Relaxed surfaces of ZrNbN2 (R-3m)

Miller indices refer to the conventional cell with roughly a = 3.2 Å, c = 15.6 Å. A slab's termination, or an adsorbate's site, needn't be the most stable one. Unless it was free, the lattice is the bulk crystal's, which may come from another functional.

A (10-14) slab (14 N, 7 Nb and 7 Zr atoms), relaxed in r2SCAN with the first 12 atoms held:
28
Lattice="3.1875 0 0 0 6.3411 0 0 0 28.4983" pbc="T T F"
N 0 0.009 12.007
Zr 1.594 1.602 12.001
N 0 3.195 11.996
Nb 1.594 4.773 12.001
Nb 0 0.034 14.249
Zr 0 3.204 14.249
N 1.594 4.798 14.244
N 1.594 1.611 14.255
N 0 0.059 16.491
Nb 1.594 1.636 16.497
N 0 3.214 16.503
Zr 1.594 4.807 16.497
N 0 3.154 7.293
N 0 0.033 7.493
Zr 1.594 4.719 7.543
Nb 1.594 1.679 7.695
Nb 0 3.093 9.624
N 1.594 4.69 9.696
N 1.594 1.541 9.792
Zr 0 6.295 9.782
Zr 0 0.114 18.716
N 1.594 4.868 18.706
N 1.594 1.719 18.803
Nb 0 3.316 18.874
Nb 1.594 4.73 20.803
N 0 0.035 21.005
Zr 1.594 1.69 20.956
N 0 3.255 21.205
